Relaxed point defects in CoNi7Si8 (P-1)

Each is one defect in a periodic cell, named by the atoms that it adds and removes. Nearby atoms may have rearranged, and its site needn't be the most stable one. Unless it was free, the lattice is the bulk crystal's, which may come from another functional.

Ge in place of one Co atom (Co3GeNi28Si32), relaxed in r2SCAN:
64
Lattice="-4.1197 3.7971 6.6089 8.2423 -7.5958 -0.0011 2.8057 11.3331 6.6082" pbc="T T T"
Si 6.361 -4.524 2.486
Ni 3.378 -3.054 2.466
Si 6.822 -1.516 2.482
Si 2.383 -0.931 2.481
Ni 4.62 -0.707 2.496
Ge -0.773 0.737 2.475
Si 2.705 2.258 2.499
Ni 0.453 3.022 2.479
Ni 7.132 -3.121 4.144
Si 4.912 -2.31 4.125
Ni 8.352 -0.785 4.123
Ni 3.006 0.667 4.129
Si 5.269 0.939 4.105
Co 4.227 3.018 4.118
Si 1.134 4.659 4.124
Si 0.874 1.542 4.257
Ni 4.621 -0.684 5.73
Ni 3.388 -3.046 5.777
Si 6.862 -1.532 5.766
Si 2.375 -0.918 5.765
Ni 6.836 0.722 5.794
Ni -0.743 0.755 5.81
Si 10.269 2.238 5.758
Si 2.76 2.273 5.782
Si 5.77 2.836 5.777
Si -1.782 2.898 5.791
Ni 8.039 3.047 5.766
Ni 0.48 3.11 5.819
Ni 2.716 4.519 5.789
Si 6.131 6.027 5.788
Si 1.681 6.622 5.774
Ni 3.937 6.851 5.782
Si 8.611 4.697 7.301
Si -3.225 5.357 7.318
Ni 3.002 0.677 7.424
Si 5.244 0.873 7.44
Si 0.798 1.531 7.441
Ni 0.101 6.827 7.433
Ni 7.665 6.805 7.393
Ni 2.33 8.224 7.383
Si 4.58 8.451 7.437
Si 0.121 9.092 7.423
Ni 4.228 3.017 7.457
Ni 6.416 4.442 7.45
Ni -1.109 4.473 7.451
Si 1.152 4.695 7.461
Si 4.211 5.284 7.469
Ni 3.559 10.606 7.468
Si 5.83 2.83 9.091
Co 2.706 4.524 9.087
Si 6.162 6.03 9.108
Si 1.682 6.618 9.1
Ni 3.932 6.873 9.085
Ni -1.409 8.307 9.075
Si 2.031 9.631 9.085
Ni -0.147 10.64 9.098
Ni 6.419 4.434 10.736
Si 4.195 5.275 10.707
Si 4.597 8.437 10.738
Si 0.114 9.05 10.747
Ni 3.573 10.59 10.727
Co 7.678 6.791 10.755
Ni 2.34 8.226 10.785
Si 0.375 12.324 10.872

Ge in place of one Ni atom (Co4GeNi27Si32), relaxed in r2SCAN:
64
Lattice="-4.1197 3.7971 6.6089 8.2423 -7.5958 -0.0011 2.8057 11.3331 6.6082" pbc="T T T"
Ni 0.822 -0.709 0.83
Si 6.445 -4.765 2.489
Ni 3.371 -3.058 2.462
Si 6.821 -1.515 2.472
Ni 4.599 -0.712 2.474
Co -0.76 0.736 2.505
Ni 0.463 3.11 2.498
Si 2.331 -1.007 2.603
Si 2.66 2.342 2.638
Ni 7.102 -3.133 4.088
Si 4.896 -2.329 4.114
Ni 8.355 -0.76 4.13
Si 5.244 0.937 4.118
Si 0.751 1.492 4.123
Co 4.239 3.028 4.135
Si 1.106 4.696 4.124
Ni 2.99 0.655 4.158
Si 6.759 -1.464 5.637
Si -1.805 2.785 5.663
Ni 2.727 4.513 5.734
Ni 3.37 -3.071 5.755
Si 2.35 -0.935 5.79
Ni 4.596 -0.689 5.755
Ni -0.751 0.734 5.796
Ni 6.834 0.746 5.802
Si 10.303 2.216 5.768
Si 2.71 2.251 5.763
Si 5.793 2.873 5.778
Ni 8.062 3.05 5.796
Ni 0.47 3.079 5.789
Si 6.135 5.999 5.798
Si 1.695 6.653 5.776
Ni 3.947 6.859 5.782
Ni 2.986 0.668 7.443
Si 5.231 0.905 7.435
Si 0.8 1.497 7.431
Ni 4.212 3.027 7.432
Ni 6.461 4.446 7.443
Ge -1.127 4.517 7.429
Si 8.73 4.635 7.448
Si 1.316 4.696 7.445
Ni 0.115 6.793 7.423
Ni 7.684 6.777 7.421
Ni 2.331 8.243 7.442
Si 4.577 8.467 7.433
Si 0.146 9.073 7.433
Si 4.228 5.275 7.456
Si -3.591 5.382 7.452
Si 5.812 2.868 9.077
Co 2.716 4.52 9.132
Si 6.173 6.018 9.095
Si 1.677 6.619 9.11
Ni 3.94 6.866 9.07
Ni -1.407 8.347 9.069
Si 2.053 9.843 9.077
Ni -0.17 10.647 9.086
Ni 6.448 4.439 10.737
Si 4.228 5.299 10.727
Co 7.677 6.769 10.717
Ni 2.326 8.244 10.725
Si 0.135 9.064 10.73
Si 0.456 12.242 10.707
Si 4.567 8.401 10.751
Ni 3.541 10.57 10.785

Ge in place of one Si atom (Co4GeNi28Si31), relaxed in r2SCAN:
64
Lattice="-4.1197 3.7971 6.6089 8.2423 -7.5958 -0.0011 2.8057 11.3331 6.6082" pbc="T T T"
Si 6.465 -4.752 2.506
Ni 3.366 -3.046 2.456
Si 6.814 -1.512 2.477
Si 2.359 -0.912 2.464
Ni 4.604 -0.709 2.498
Co -0.762 0.755 2.478
Si 2.723 2.262 2.498
Ni 0.479 3.096 2.48
Ni 7.106 -3.114 4.113
Si 4.891 -2.316 4.132
Ni 8.339 -0.781 4.147
Ni 2.992 0.674 4.128
Si 5.255 0.921 4.118
Si 0.749 1.509 4.107
Co 4.228 3.006 4.139
Si 1.117 4.677 4.129
Ni 3.361 -3.052 5.784
Si 6.803 -1.553 5.784
Si 2.356 -0.918 5.784
Ni 4.608 -0.708 5.774
Ni 6.832 0.711 5.793
Ni -0.756 0.787 5.796
Si 10.285 2.223 5.759
Si 2.701 2.252 5.76
Si -1.793 2.9 5.769
Si 5.8 2.855 5.767
Ni 0.475 3.089 5.775
Ni 8.056 3.052 5.775
Ni 2.707 4.512 5.784
Ge 6.179 6.009 5.785
Si 1.692 6.647 5.783
Ni 3.923 6.865 5.773
Ni 2.98 0.679 7.441
Si 5.228 0.886 7.429
Si 0.786 1.53 7.434
Ni 4.221 3.016 7.429
Ni -1.127 4.484 7.439
Si 1.132 4.677 7.448
Ni 0.094 6.823 7.419
Ni 2.312 8.243 7.443
Si 4.561 8.459 7.429
Si 0.119 9.091 7.434
Ni 3.559 10.591 7.433
Ni 6.461 4.419 7.484
Si 8.718 4.645 7.456
Si -3.361 5.314 7.456
Si 4.21 5.272 7.463
Ni 7.709 6.803 7.464
Si 5.807 2.846 9.095
Co 2.696 4.518 9.083
Si 6.177 6.032 9.11
Si 1.668 6.603 9.094
Ni 3.939 6.859 9.077
Ni -1.418 8.312 9.068
Si 2.029 9.853 9.082
Ni -0.178 10.649 9.118
Ni 6.448 4.443 10.734
Si 4.205 5.273 10.715
Co 7.691 6.784 10.742
Ni 2.333 8.215 10.676
Si 4.584 8.441 10.728
Si 0.102 9.034 10.732
Ni 3.594 10.59 10.713
Si 0.471 12.29 10.729
